Relaxed structures from a DFT study of these cases:
- WF6 adsorbed on amorphous SiO2 with 4.1 OH per nm²
- the reaction O-H* + WF6 → O-WF5* + HF on amorphous SiO2 with 4.1 OH per nm²
- the reaction WF6 → WF5* + F* (opening one of the surface's Si-O bonds) on amorphous SiO2 with 4.1 OH per nm²

They can include metastable forms and reference structures, such as a clean host or a free molecule. Learned potentials proposed many of the starting structures, and made any amorphous part.

A slab (F6H12O60Si29W), relaxed in r2SCAN+rVV10 with the first 34 atoms held:
108
Lattice="12.0481 0 0 -0.1842 12.0409 0 0 0 30" pbc="T T F"
H 6.495 8.504 6
H 1.397 2.37 6.221
H 5.891 4.253 6.189
H 11.44 11.547 6.236
O 0.269 11.59 6.618
O 0.771 2.226 6.933
O 8.161 3.645 7.092
H 10.634 4.226 7.212
Si 6.606 3.958 7.436
Si 6.571 8.685 7.449
Si 0.771 0.764 7.654
O 7.192 10.182 7.744
H 2.94 4.14 7.884
Si 9.444 3.98 8.027
O 5.941 2.668 8.148
O 7.549 7.546 8.092
O 5.076 8.57 8.086
O 2.237 0.405 8.21
O 6.488 5.182 8.481
O 9.145 0.083 8.704
O 11.695 0.874 8.784
O 9.067 5.368 8.81
O 3.884 10.753 8.875
O 9.703 2.679 8.951
Si 7.654 6.183 8.968
Si 7.948 10.878 9.001
Si 3.326 0.06 9.347
Si 10.2 1.178 9.301
Si 4.285 9.267 9.312
O 8.806 9.659 9.647
O 2.968 8.441 9.835
O 6.863 11.426 10.101
O 5.329 9.28 10.562
O 2.308 11.819 10.685
Si 2.988 4.287 9.339
O 2.89 5.874 9.531
O 4.461 1.176 9.66
Si 5.355 2.527 9.668
O 4.382 3.771 9.974
O 1.811 3.518 10.151
O 7.332 6.42 10.539
Si 2.836 7.04 10.618
O 6.511 2.631 10.818
O 10.352 1.066 10.902
Si 9.21 9.465 11.215
O 1.43 6.909 11.416
O 11.711 3.277 11.532
O 10.706 9.959 11.529
O 4.157 7.016 11.57
O 9.037 3.167 11.742
Si 1.283 3.295 11.668
O 9.007 7.956 11.722
Si 7.115 11.49 11.699
Si 10.441 2.353 11.88
Si 4.975 8.396 11.901
Si 7.596 2.449 12.011
Si 7.656 7.085 11.976
O 7.943 0.872 12.064
O 8.204 10.379 12.088
Si 2.026 0.253 12.161
O 1.874 1.882 12.238
O 6.422 8.028 12.475
O 0.415 11.626 12.486
O 1.675 4.585 12.611
O 5.863 11.303 12.7
Si 1.068 6.105 12.781
O 3.958 9.239 12.816
Si 11.389 10.505 12.891
O 11.532 5.933 13.105
O 7.891 6.072 13.197
O 2.885 11.678 13.238
O 10.737 1.829 13.386
O 7.156 2.808 13.53
O -0.016 9.206 13.607
Si 3.416 10.294 13.911
O 10.292 11.24 13.857
O 1.625 7.081 13.967
H 10.472 3.352 14.225
Si 5.975 11.306 14.348
Si 10.328 0.693 14.49
O 10.024 4.16 14.52
Si 10.778 5.583 14.502
H 8.119 10.65 14.512
Si 1.089 8.505 14.559
O 8.791 1.025 14.848
Si 8.074 6.48 14.795
O 2.278 9.556 14.773
O 7.242 10.411 14.834
O 6.217 0.779 14.875
Si 7.404 1.87 14.856
O 9.708 6.691 14.921
O 4.631 10.64 14.909
H 7.299 8.677 14.996
O 7.249 7.75 15.272
F 1.944 3.808 15.569
O 11.32 0.752 15.743
O -0.084 5.478 15.659
H 8.059 4.475 15.754
O 7.565 5.303 15.759
F 0.426 8.225 15.953
O 7.425 2.723 16.22
H 11.417 1.542 16.288
H 6.668 3.27 16.453
W 1.012 4.699 16.905
F 2.244 6.057 16.861
F 11.884 3.231 16.983
F 2.052 3.776 18.127
F 0.126 5.485 18.309

A slab (F6H12O60Si29W), relaxed in r2SCAN+rVV10 with the first 34 atoms held:
108
Lattice="12.0481 0 0 -0.1842 12.0409 0 0 0 30" pbc="T T F"
H 6.495 8.504 6
H 1.397 2.37 6.221
H 5.891 4.253 6.189
H 11.44 11.547 6.235
O 0.269 11.591 6.618
O 0.771 2.226 6.933
O 8.161 3.645 7.092
H 10.633 4.226 7.212
Si 6.606 3.958 7.436
Si 6.571 8.685 7.449
Si 0.771 0.764 7.654
O 7.192 10.182 7.744
H 2.94 4.14 7.884
Si 9.444 3.98 8.027
O 5.941 2.668 8.148
O 7.549 7.546 8.092
O 5.076 8.57 8.086
O 2.237 0.405 8.21
O 6.488 5.182 8.481
O 9.145 0.083 8.704
O 11.695 0.874 8.784
O 9.067 5.368 8.81
O 3.884 10.753 8.875
O 9.703 2.679 8.951
Si 7.654 6.183 8.968
Si 7.948 10.878 9.001
Si 3.326 0.06 9.346
Si 10.2 1.178 9.301
Si 4.285 9.267 9.312
O 8.806 9.659 9.647
O 2.968 8.441 9.835
O 6.863 11.426 10.101
O 5.329 9.28 10.562
O 2.308 11.819 10.685
Si 3.018 4.291 9.329
O 3.014 5.888 9.455
O 4.47 1.164 9.66
Si 5.367 2.513 9.668
O 4.388 3.746 9.989
O 1.811 3.582 10.152
O 7.324 6.42 10.536
Si 2.854 7.017 10.566
O 6.536 2.615 10.799
O 10.349 1.094 10.903
Si 9.195 9.474 11.217
O 1.407 6.782 11.266
O 11.732 3.274 11.55
O 10.675 10.01 11.514
O 4.137 7.024 11.57
Si 1.3 3.307 11.667
O 9.004 7.96 11.716
Si 7.102 11.488 11.705
O 9.042 3.176 11.778
Si 10.453 2.361 11.918
Si 4.964 8.395 11.909
Si 7.606 2.434 12.008
Si 7.661 7.079 11.967
Si 2.012 0.276 12.143
O 7.955 0.858 12.054
O 8.174 10.359 12.105
O 1.945 1.911 12.227
O 0.339 11.779 12.394
O 6.409 7.991 12.49
O 1.703 4.572 12.635
Si 1.181 6.12 12.733
O 5.854 11.304 12.717
Si 11.409 10.586 12.832
O 3.969 9.244 12.853
O 7.95 6.041 13.164
O 11.718 6.131 13.336
O 2.777 11.617 13.26
O 10.728 1.83 13.408
O 0.194 9.319 13.395
O 7.104 2.778 13.505
O 1.961 7.181 13.7
O 10.356 11.253 13.897
Si 3.37 10.267 13.954
Si 1.16 8.448 14.371
Si 5.951 11.267 14.368
Si 10.285 0.727 14.505
H 8.01 10.387 14.474
F 3.794 2.55 14.55
Si 8.25 6.426 14.729
O 8.744 1.035 14.85
Si 11.207 6.571 14.837
O 9.714 7.153 14.769
O 6.222 0.724 14.919
Si 7.343 1.884 14.869
O 2.272 9.499 14.877
O 7.132 10.258 14.854
O 4.568 10.677 14.939
H 7.033 8.294 15.153
O 7.119 7.356 15.377
O 0.16 7.725 15.427
F 1.58 3.587 15.492
F 1.99 1.039 15.649
O 8.363 5.06 15.607
H 11.862 4.631 15.815
O 11.139 5.267 15.81
H 12.028 0.606 15.909
O 11.121 0.917 15.872
H 9.269 4.875 15.906
H 7.455 3.712 16.084
W 2.959 2.536 16.18
O 7.131 2.793 16.163
F 3.853 4.049 16.672
F 4.225 1.455 16.912
F 2.043 2.531 17.773
